Relaxed crystal structures

Ca3PN (R-3c), relaxed in r2SCAN:
{"group": "R-3c", "cell": {"a": 6.679, "c": 16.145}, "sites": [["Ca", "18e", 0.4426, 0, 0.25], ["P", "6a", 0, 0, 0.25], ["N", "6b", 0, 0, 0]]}

Ca2MgPN (Pmm2), relaxed in r2SCAN:
{"group": "Pmm2", "cell": {"a": 4.124, "b": 4.739, "c": 4.773}, "sites": [["Ca", "1a", 0, 0, 0], ["Ca", "1b", 0, 0.5, 0.4883], ["Mg", "1c", 0.5, 0, 0.5282], ["P", "1d", 0.5, 0.5, 0.964], ["N", "1a", 0, 0, 0.4932]]}

Ca2MgPN (Ima2), relaxed in r2SCAN:
{"group": "Ima2", "cell": {"a": 6.21, "b": 6.262, "c": 9.565}, "sites": [["Ca", "4a", 0, 0, 0], ["Ca", "4b", 0.25, 0.1848, 0.2857], ["Mg", "4a", 0, 0, 0.5827], ["P", "4b", 0.25, 0.7281, 0.2613], ["N", "4b", 0.25, 0.2218, 0.5313]]}

Ca2MgAsN (Ima2), relaxed in r2SCAN:
{"group": "Ima2", "cell": {"a": 6.285, "b": 6.325, "c": 9.633}, "sites": [["Ca", "4a", 0, 0, 0], ["Ca", "4b", 0.25, 0.2009, 0.2761], ["Mg", "4a", 0, 0, 0.5629], ["As", "4b", 0.25, 0.7332, 0.2538], ["N", "4b", 0.25, 0.2222, 0.5214]]}

Ca6P3N (R3), relaxed in r2SCAN:
{"group": "R3", "cell": {"a": 7.012, "c": 17.776}, "sites": [["Ca", "9b", 0.4081, 0.0447, 0.257], ["Ca", "9b", 0.605, 0.997, 0.749], ["P", "3a", 0, 0, 0.2993], ["P", "3a", 0, 0, 0.7954], ["P", "3a", 0, 0, 0.5193], ["N", "3a", 0, 0, 0.0132]]}

Ca2ZnP2 (Cmc21), relaxed in PBEsol:
{"group": "Cmc2_1", "cell": {"a": 4.031, "b": 15.287, "c": 6.91}, "sites": [["Ca", "4a", 0, 0.0326, 0], ["Ca", "4a", 0, 0.2043, 0.3326], ["Zn", "4a", 0, 0.4058, 0.1527], ["P", "4a", 0, 0.1702, 0.7375], ["P", "4a", 0, 0.4376, 0.7938]]}

LiCa2AsO (Ima2), relaxed in r2SCAN:
{"group": "Ima2", "cell": {"a": 6.333, "b": 6.183, "c": 9.319}, "sites": [["Ca", "4a", 0, 0, 0], ["Ca", "4b", 0.25, 0.2246, 0.2642], ["Li", "4a", 0, 0, 0.5381], ["As", "4b", 0.25, 0.7396, 0.252], ["O", "4b", 0.25, 0.2429, 0.5125]]}

SrCa2PN (Cc), relaxed in r2SCAN:
{"group": "Cc", "cell": {"a": 11.605, "b": 6.962, "c": 6.885, "beta": 125.95}, "sites": [["Sr", "4a", 0.97, 0.9556, 0.19], ["Ca", "4a", 0.2474, 0.1885, 0.2752], ["Ca", "4a", 0.0209, 0.5404, 0.824], ["P", "4a", 0.2449, 0.7666, 0.2297], ["N", "4a", -0.0022, 0.2659, 0.0071]]}

Sr2CaPN (Ima2), relaxed in r2SCAN:
{"group": "Ima2", "cell": {"a": 6.867, "b": 6.91, "c": 10.162}, "sites": [["Sr", "4a", 0, 0, 0], ["Sr", "4b", 0.25, 0.1689, 0.2964], ["Ca", "4a", 0, 0, 0.5957], ["P", "4b", 0.25, 0.7284, 0.2825], ["N", "4b", 0.25, 0.2335, 0.5445]]}

SrCa2PN (Cc), relaxed in PBEsol:
{"group": "Cc", "cell": {"a": 11.503, "b": 6.902, "c": 6.817, "beta": 125.9}, "sites": [["Sr", "4a", 0.97, 0.9561, 0.19], ["Ca", "4a", 0.2476, 0.1886, 0.2745], ["Ca", "4a", 0.0216, 0.5396, 0.8236], ["P", "4a", 0.2451, 0.7664, 0.2312], ["N", "4a", -0.0019, 0.2656, 0.0078]]}

BaCa2PN (Cc), relaxed in PBEsol:
{"group": "Cc", "cell": {"a": 11.574, "b": 7.257, "c": 7.071, "beta": 127.27}, "sites": [["Ba", "4a", 0.97, 0.9397, 0.19], ["Ca", "4a", 0.2561, 0.1755, 0.3006], ["Ca", "4a", 0.0301, 0.549, 0.8433], ["P", "4a", 0.2506, 0.7863, 0.2152], ["N", "4a", 1.0105, 0.2821, 0.017]]}

Sr3Ca3P2N2 (R32), relaxed in PBEsol:
{"group": "R32", "cell": {"a": 6.866, "c": 16.592}, "sites": [["Sr", "9d", 0.4361, 0, 0], ["Ca", "9e", 0.565, 0, 0.5], ["P", "3a", 0, 0, 0], ["P", "3b", 0, 0, 0.5], ["N", "6c", 0, 0, 0.242]]}

BaCa2PN (Cc), relaxed in r2SCAN:
{"group": "Cc", "cell": {"a": 11.697, "b": 7.343, "c": 7.188, "beta": 127.56}, "sites": [["Ba", "4a", 0.97, 0.9376, 0.19], ["Ca", "4a", 0.2564, 0.1745, 0.3007], ["Ca", "4a", 0.0299, 0.5508, 0.8427], ["P", "4a", 0.2509, 0.7874, 0.2098], ["N", "4a", 0.0112, 0.2839, 0.0145]]}
